Relaxed surfaces of ScSnPd2 (Fm-3m)

Miller indices refer to the conventional cell with roughly a = 6.5 Å. A slab's termination, or an adsorbate's site, needn't be the most stable one. Unless it was free, the lattice is the bulk crystal's, which may come from another functional.

A (111) slab (16 Pd, 8 Sc and 8 Sn atoms), relaxed in r2SCAN:
32
Lattice="4.6238 0 0 0 8.0087 0 0 0 30.0014" pbc="T T F"
Sn 0 2.663 7.609
Pd 2.312 1.482 8.567
Pd 0 5.241 8.595
Sc 2.312 4.035 9.239
Sc 0 7.973 9.242
Pd 2.312 6.682 10.145
Pd 0 2.558 10.441
Sn 2.312 1.277 11.237
Sn 0 5.336 11.245
Pd 2.312 3.998 12.088
Pd 0 7.999 12.179
Sc 2.312 6.65 13.06
Sc 0 2.676 13.153
Pd 2.312 1.309 14.046
Pd 0 5.358 14.114
Sn 0 0.006 15.019
Sn 2.312 3.999 14.983
Pd 2.312 6.655 15.887
Pd 0 2.696 15.955
Sc 2.312 1.329 16.849
Sc 0 5.364 16.942
Pd 2.312 4.014 17.822
Pd 0 0.006 17.914
Sn 0 2.727 18.765
Sn 2.312 6.677 18.757
Pd 2.312 1.446 19.561
Pd 0 5.331 19.856
Sc 2.312 4.04 20.76
Sc 0 7.978 20.763
Pd 0 2.523 21.435
Pd 2.312 6.772 21.406
Sn 2.312 1.342 22.392
